Relaxed surfaces of AuAgPt4 (C2/m)

Miller indices refer to the conventional cell with roughly a = 8.9 Å, b = 4.0 Å, c = 32.8 Å, beta = 93.1°. A slab's termination, or an adsorbate's site, needn't be the most stable one. Unless it was free, the lattice is the bulk crystal's, which may come from another functional.

A (001) slab (6 Ag, 6 Au and 24 Pt atoms), relaxed in RPBE:
36
Lattice="4.021 0 0 -2.0105 4.5005 0 0 0 46.61" pbc="T T F"
Au 0 3.065 7.411
Au 2.01 1.285 8.121
Au 2.01 4.054 9.196
Ag 0 2.229 10.236
Ag 2.01 0.475 11.209
Ag 2.01 3.195 12.129
Pt 0 1.403 13.16
Pt 0 4.128 14.009
Pt 2.01 2.333 14.888
Pt 0 0.517 15.802
Pt 0 3.191 16.677
Pt 2.01 1.373 17.566
Pt 2.01 4.057 18.442
Pt 0 2.243 19.325
Pt 2.01 0.433 20.213
Pt 2.01 3.131 21.093
Pt 0 1.335 21.977
Pt 0 4.038 22.861
Pt 2.01 2.239 23.749
Pt 0 0.44 24.633
Pt 0 3.145 25.517
Pt 2.01 1.343 26.397
Pt 2.01 4.033 27.285
Pt 0 2.219 28.168
Pt 2.01 0.403 29.044
Pt 2.01 3.085 29.933
Pt 0 1.258 30.808
Pt 0 3.944 31.722
Pt 2.01 2.148 32.601
Pt 0 0.373 33.45
Ag 0 3.081 34.481
Ag 2.01 1.301 35.401
Ag 2.01 4.047 36.374
Au 0 2.222 37.414
Au 2.01 0.491 38.489
Au 2.01 3.211 39.199

A (001) slab with C added as an adsorbate (18 Ag, 18 Au, 1 C and 72 Pt atoms), relaxed in RPBE with the first 96 atoms held:
109
Lattice="-6.0315 4.5005 0 -6.0315 -4.5005 0 0 0 46.61" pbc="T T F"
Au -10.052 -1.435 6.161
Au -6.031 -1.435 6.161
Au -2.01 -1.435 6.161
Au -10.052 1.285 6.871
Au -6.031 1.285 6.871
Au -2.01 1.285 6.871
Au -8.042 -0.447 7.946
Au -4.021 -0.447 7.946
Au -6.031 4.054 7.946
Ag -6.031 -2.271 8.986
Ag -8.042 2.229 8.986
Ag -4.021 2.229 8.986
Ag -10.052 0.475 9.959
Ag -6.031 0.475 9.959
Ag -2.01 0.475 9.959
Ag -8.042 -1.306 10.879
Ag -4.021 -1.306 10.879
Ag -6.031 3.195 10.879
Pt -6.031 -3.098 11.91
Pt -8.042 1.403 11.91
Pt -4.021 1.403 11.91
Pt -10.052 -0.372 12.759
Pt -6.031 -0.372 12.759
Pt -2.01 -0.372 12.759
Pt -8.042 -2.168 13.638
Pt -4.021 -2.168 13.638
Pt -6.031 2.333 13.638
Pt -6.031 -3.983 14.552
Pt -8.042 0.517 14.552
Pt -4.021 0.517 14.552
Pt -10.052 -1.31 15.427
Pt -6.031 -1.31 15.427
Pt -2.01 -1.31 15.427
Pt -10.052 1.373 16.316
Pt -6.031 1.373 16.316
Pt -2.01 1.373 16.316
Pt -8.042 -0.444 17.192
Pt -4.021 -0.444 17.192
Pt -6.031 4.057 17.192
Pt -6.031 -2.257 18.075
Pt -8.042 2.243 18.075
Pt -4.021 2.243 18.075
Pt -10.052 0.433 18.963
Pt -6.031 0.433 18.963
Pt -2.01 0.433 18.963
Pt -8.042 -1.37 19.843
Pt -4.021 -1.37 19.843
Pt -6.031 3.131 19.843
Pt -6.031 -3.165 20.727
Pt -8.042 1.335 20.727
Pt -4.021 1.335 20.727
Pt -10.052 -0.463 21.611
Pt -6.031 -0.463 21.611
Pt -2.01 -0.463 21.611
Pt -8.042 -2.262 22.499
Pt -4.021 -2.262 22.499
Pt -6.031 2.239 22.499
Pt -6.031 -4.06 23.383
Pt -8.042 0.44 23.383
Pt -4.021 0.44 23.383
Pt -10.052 -1.355 24.267
Pt -6.031 -1.355 24.267
Pt -2.01 -1.355 24.267
Pt -10.052 1.343 25.147
Pt -6.031 1.343 25.147
Pt -2.01 1.343 25.147
Pt -8.042 -0.468 26.035
Pt -4.021 -0.468 26.035
Pt -6.031 4.033 26.035
Pt -6.031 -2.281 26.918
Pt -8.042 2.219 26.918
Pt -4.021 2.219 26.918
Pt -10.052 0.403 27.794
Pt -6.031 0.403 27.794
Pt -2.01 0.403 27.794
Pt -8.042 -1.415 28.683
Pt -4.021 -1.415 28.683
Pt -6.031 3.085 28.683
Pt -6.031 -3.242 29.558
Pt -8.042 1.258 29.558
Pt -4.021 1.258 29.558
Pt -10.052 -0.557 30.472
Pt -6.031 -0.557 30.472
Pt -2.01 -0.557 30.472
Pt -8.042 -2.352 31.351
Pt -4.021 -2.352 31.351
Pt -6.031 2.148 31.351
Pt -6.031 -4.128 32.2
Pt -8.042 0.373 32.2
Pt -4.021 0.373 32.2
Ag -10.052 -1.419 33.231
Ag -6.031 -1.419 33.231
Ag -2.01 -1.419 33.231
Ag -10.052 1.301 34.151
Ag -6.031 1.301 34.151
Ag -2.01 1.301 34.151
Ag -6.031 4.002 35.087
Ag -8.004 -0.429 35.151
Ag -4.059 -0.429 35.151
Au -6.032 -2.361 36.021
Au -8 2.315 36.263
Au -4.063 2.315 36.263
Au -9.86 0.509 37.197
Au -2.203 0.509 37.197
Au -6.032 1.031 37.881
Au -7.854 -1.354 38.03
Au -4.209 -1.354 38.03
Au -6.031 3.707 38.087
C -6.032 -0.797 38.67

A (001) slab with C added as an adsorbate (18 Ag, 18 Au, 1 C and 72 Pt atoms), relaxed in RPBE with the first 96 atoms held:
109
Lattice="-6.0315 4.5005 0 -6.0315 -4.5005 0 0 0 46.61" pbc="T T F"
Au -10.052 -1.435 6.161
Au -6.031 -1.435 6.161
Au -2.01 -1.435 6.161
Au -10.052 1.285 6.871
Au -6.031 1.285 6.871
Au -2.01 1.285 6.871
Au -8.042 -0.447 7.946
Au -4.021 -0.447 7.946
Au -6.031 4.054 7.946
Ag -6.031 -2.271 8.986
Ag -8.042 2.229 8.986
Ag -4.021 2.229 8.986
Ag -10.052 0.475 9.959
Ag -6.031 0.475 9.959
Ag -2.01 0.475 9.959
Ag -8.042 -1.306 10.879
Ag -4.021 -1.306 10.879
Ag -6.031 3.195 10.879
Pt -6.031 -3.098 11.91
Pt -8.042 1.403 11.91
Pt -4.021 1.403 11.91
Pt -10.052 -0.372 12.759
Pt -6.031 -0.372 12.759
Pt -2.01 -0.372 12.759
Pt -8.042 -2.168 13.638
Pt -4.021 -2.168 13.638
Pt -6.031 2.333 13.638
Pt -6.031 -3.983 14.552
Pt -8.042 0.517 14.552
Pt -4.021 0.517 14.552
Pt -10.052 -1.31 15.427
Pt -6.031 -1.31 15.427
Pt -2.01 -1.31 15.427
Pt -10.052 1.373 16.316
Pt -6.031 1.373 16.316
Pt -2.01 1.373 16.316
Pt -8.042 -0.444 17.192
Pt -4.021 -0.444 17.192
Pt -6.031 4.057 17.192
Pt -6.031 -2.257 18.075
Pt -8.042 2.243 18.075
Pt -4.021 2.243 18.075
Pt -10.052 0.433 18.963
Pt -6.031 0.433 18.963
Pt -2.01 0.433 18.963
Pt -8.042 -1.37 19.843
Pt -4.021 -1.37 19.843
Pt -6.031 3.131 19.843
Pt -6.031 -3.165 20.727
Pt -8.042 1.335 20.727
Pt -4.021 1.335 20.727
Pt -10.052 -0.463 21.611
Pt -6.031 -0.463 21.611
Pt -2.01 -0.463 21.611
Pt -8.042 -2.262 22.499
Pt -4.021 -2.262 22.499
Pt -6.031 2.239 22.499
Pt -6.031 -4.06 23.383
Pt -8.042 0.44 23.383
Pt -4.021 0.44 23.383
Pt -10.052 -1.355 24.267
Pt -6.031 -1.355 24.267
Pt -2.01 -1.355 24.267
Pt -10.052 1.343 25.147
Pt -6.031 1.343 25.147
Pt -2.01 1.343 25.147
Pt -8.042 -0.468 26.035
Pt -4.021 -0.468 26.035
Pt -6.031 4.033 26.035
Pt -6.031 -2.281 26.918
Pt -8.042 2.219 26.918
Pt -4.021 2.219 26.918
Pt -10.052 0.403 27.794
Pt -6.031 0.403 27.794
Pt -2.01 0.403 27.794
Pt -8.042 -1.415 28.683
Pt -4.021 -1.415 28.683
Pt -6.031 3.085 28.683
Pt -6.031 -3.242 29.558
Pt -8.042 1.258 29.558
Pt -4.021 1.258 29.558
Pt -10.052 -0.557 30.472
Pt -6.031 -0.557 30.472
Pt -2.01 -0.557 30.472
Pt -8.042 -2.352 31.351
Pt -4.021 -2.352 31.351
Pt -6.031 2.148 31.351
Pt -6.031 -4.128 32.2
Pt -8.042 0.373 32.2
Pt -4.021 0.373 32.2
Ag -10.052 -1.419 33.231
Ag -6.031 -1.419 33.231
Ag -2.01 -1.419 33.231
Ag -10.052 1.301 34.151
Ag -6.031 1.301 34.151
Ag -2.01 1.301 34.151
Ag -8.019 -0.431 35.13
Ag -4.044 -0.431 35.13
Ag -6.031 4.019 35.091
Au -6.031 -2.349 36.133
Au -8.073 2.278 36.192
Au -3.99 2.278 36.192
Au -9.915 0.434 37.294
Au -2.148 0.434 37.294
Au -6.031 0.679 37.356
C -6.031 -1.26 37.97
Au -6.031 3.354 37.983
Au -8.052 -1.418 38.222
Au -4.011 -1.418 38.222

A (001) slab (18 Ag, 18 Au and 72 Pt atoms), relaxed in RPBE with the first 96 atoms held:
108
Lattice="-6.0315 4.5005 0 -6.0315 -4.5005 0 0 0 46.61" pbc="T T F"
Au -10.052 -1.435 6.161
Au -6.031 -1.435 6.161
Au -2.01 -1.435 6.161
Au -10.052 1.285 6.871
Au -6.031 1.285 6.871
Au -2.01 1.285 6.871
Au -8.042 -0.447 7.946
Au -4.021 -0.447 7.946
Au -6.031 4.054 7.946
Ag -6.031 -2.271 8.986
Ag -8.042 2.229 8.986
Ag -4.021 2.229 8.986
Ag -10.052 0.475 9.959
Ag -6.031 0.475 9.959
Ag -2.01 0.475 9.959
Ag -8.042 -1.306 10.879
Ag -4.021 -1.306 10.879
Ag -6.031 3.195 10.879
Pt -6.031 -3.098 11.91
Pt -8.042 1.403 11.91
Pt -4.021 1.403 11.91
Pt -10.052 -0.372 12.759
Pt -6.031 -0.372 12.759
Pt -2.01 -0.372 12.759
Pt -8.042 -2.168 13.638
Pt -4.021 -2.168 13.638
Pt -6.031 2.333 13.638
Pt -6.031 -3.983 14.552
Pt -8.042 0.517 14.552
Pt -4.021 0.517 14.552
Pt -10.052 -1.31 15.427
Pt -6.031 -1.31 15.427
Pt -2.01 -1.31 15.427
Pt -10.052 1.373 16.316
Pt -6.031 1.373 16.316
Pt -2.01 1.373 16.316
Pt -8.042 -0.444 17.192
Pt -4.021 -0.444 17.192
Pt -6.031 4.057 17.192
Pt -6.031 -2.257 18.075
Pt -8.042 2.243 18.075
Pt -4.021 2.243 18.075
Pt -10.052 0.433 18.963
Pt -6.031 0.433 18.963
Pt -2.01 0.433 18.963
Pt -8.042 -1.37 19.843
Pt -4.021 -1.37 19.843
Pt -6.031 3.131 19.843
Pt -6.031 -3.165 20.727
Pt -8.042 1.335 20.727
Pt -4.021 1.335 20.727
Pt -10.052 -0.463 21.611
Pt -6.031 -0.463 21.611
Pt -2.01 -0.463 21.611
Pt -8.042 -2.262 22.499
Pt -4.021 -2.262 22.499
Pt -6.031 2.239 22.499
Pt -6.031 -4.06 23.383
Pt -8.042 0.44 23.383
Pt -4.021 0.44 23.383
Pt -10.052 -1.355 24.267
Pt -6.031 -1.355 24.267
Pt -2.01 -1.355 24.267
Pt -10.052 1.343 25.147
Pt -6.031 1.343 25.147
Pt -2.01 1.343 25.147
Pt -8.042 -0.468 26.035
Pt -4.021 -0.468 26.035
Pt -6.031 4.033 26.035
Pt -6.031 -2.281 26.918
Pt -8.042 2.219 26.918
Pt -4.021 2.219 26.918
Pt -10.052 0.403 27.794
Pt -6.031 0.403 27.794
Pt -2.01 0.403 27.794
Pt -8.042 -1.415 28.683
Pt -4.021 -1.415 28.683
Pt -6.031 3.085 28.683
Pt -6.031 -3.242 29.558
Pt -8.042 1.258 29.558
Pt -4.021 1.258 29.558
Pt -10.052 -0.557 30.472
Pt -6.031 -0.557 30.472
Pt -2.01 -0.557 30.472
Pt -8.042 -2.352 31.351
Pt -4.021 -2.352 31.351
Pt -6.031 2.148 31.351
Pt -6.031 -4.128 32.2
Pt -8.042 0.373 32.2
Pt -4.021 0.373 32.2
Ag -10.052 -1.419 33.231
Ag -6.031 -1.419 33.231
Ag -2.01 -1.419 33.231
Ag -10.052 1.301 34.151
Ag -6.031 1.301 34.151
Ag -2.01 1.301 34.151
Ag -8.041 -0.451 35.122
Ag -4.022 -0.451 35.122
Ag -6.031 4.048 35.12
Au -6.031 -2.276 36.164
Au -8.042 2.229 36.166
Au -4.021 2.229 36.166
Au -10.048 0.495 37.25
Au -2.015 0.495 37.25
Au -6.031 0.501 37.255
Au -8.037 -1.288 37.954
Au -4.026 -1.288 37.954
Au -6.031 3.22 37.955

A (001) slab with CH3 added as an adsorbate (18 Ag, 18 Au, 1 C, 3 H and 72 Pt atoms), relaxed in RPBE with the first 96 atoms held:
112
Lattice="-6.0315 4.5005 0 -6.0315 -4.5005 0 0 0 46.61" pbc="T T F"
Au -10.052 -1.435 6.161
Au -6.031 -1.435 6.161
Au -2.01 -1.435 6.161
Au -10.052 1.285 6.871
Au -6.031 1.285 6.871
Au -2.01 1.285 6.871
Au -8.042 -0.447 7.946
Au -4.021 -0.447 7.946
Au -6.031 4.054 7.946
Ag -6.031 -2.271 8.986
Ag -8.042 2.229 8.986
Ag -4.021 2.229 8.986
Ag -10.052 0.475 9.959
Ag -6.031 0.475 9.959
Ag -2.01 0.475 9.959
Ag -8.042 -1.306 10.879
Ag -4.021 -1.306 10.879
Ag -6.031 3.195 10.879
Pt -6.031 -3.098 11.91
Pt -8.042 1.403 11.91
Pt -4.021 1.403 11.91
Pt -10.052 -0.372 12.759
Pt -6.031 -0.372 12.759
Pt -2.01 -0.372 12.759
Pt -8.042 -2.168 13.638
Pt -4.021 -2.168 13.638
Pt -6.031 2.333 13.638
Pt -6.031 -3.983 14.552
Pt -8.042 0.517 14.552
Pt -4.021 0.517 14.552
Pt -10.052 -1.31 15.427
Pt -6.031 -1.31 15.427
Pt -2.01 -1.31 15.427
Pt -10.052 1.373 16.316
Pt -6.031 1.373 16.316
Pt -2.01 1.373 16.316
Pt -8.042 -0.444 17.192
Pt -4.021 -0.444 17.192
Pt -6.031 4.057 17.192
Pt -6.031 -2.257 18.075
Pt -8.042 2.243 18.075
Pt -4.021 2.243 18.075
Pt -10.052 0.433 18.963
Pt -6.031 0.433 18.963
Pt -2.01 0.433 18.963
Pt -8.042 -1.37 19.843
Pt -4.021 -1.37 19.843
Pt -6.031 3.131 19.843
Pt -6.031 -3.165 20.727
Pt -8.042 1.335 20.727
Pt -4.021 1.335 20.727
Pt -10.052 -0.463 21.611
Pt -6.031 -0.463 21.611
Pt -2.01 -0.463 21.611
Pt -8.042 -2.262 22.499
Pt -4.021 -2.262 22.499
Pt -6.031 2.239 22.499
Pt -6.031 -4.06 23.383
Pt -8.042 0.44 23.383
Pt -4.021 0.44 23.383
Pt -10.052 -1.355 24.267
Pt -6.031 -1.355 24.267
Pt -2.01 -1.355 24.267
Pt -10.052 1.343 25.147
Pt -6.031 1.343 25.147
Pt -2.01 1.343 25.147
Pt -8.042 -0.468 26.035
Pt -4.021 -0.468 26.035
Pt -6.031 4.033 26.035
Pt -6.031 -2.281 26.918
Pt -8.042 2.219 26.918
Pt -4.021 2.219 26.918
Pt -10.052 0.403 27.794
Pt -6.031 0.403 27.794
Pt -2.01 0.403 27.794
Pt -8.042 -1.415 28.683
Pt -4.021 -1.415 28.683
Pt -6.031 3.085 28.683
Pt -6.031 -3.242 29.558
Pt -8.042 1.258 29.558
Pt -4.021 1.258 29.558
Pt -10.052 -0.557 30.472
Pt -6.031 -0.557 30.472
Pt -2.01 -0.557 30.472
Pt -8.042 -2.352 31.351
Pt -4.021 -2.352 31.351
Pt -6.031 2.148 31.351
Pt -6.031 -4.128 32.2
Pt -8.042 0.373 32.2
Pt -4.021 0.373 32.2
Ag -10.052 -1.419 33.231
Ag -6.031 -1.419 33.231
Ag -2.01 -1.419 33.231
Ag -10.052 1.301 34.151
Ag -6.031 1.301 34.151
Ag -2.01 1.301 34.151
Ag -8.042 -0.467 35.149
Ag -4.031 -0.448 35.117
Ag -6.021 4.052 35.118
Au -8.041 2.22 36.135
Au -6.084 -2.252 36.194
Au -3.968 2.248 36.195
Au -10.071 0.489 37.179
Au -6.013 0.489 37.18
Au -2.009 0.503 37.219
Au -4.002 -1.298 37.925
Au -6.049 3.202 37.927
Au -8.043 -1.281 38.213
C -8.044 -0.9 40.28
H -8.292 0.154 40.448
H -8.799 -1.559 40.725
H -7.042 -1.134 40.659
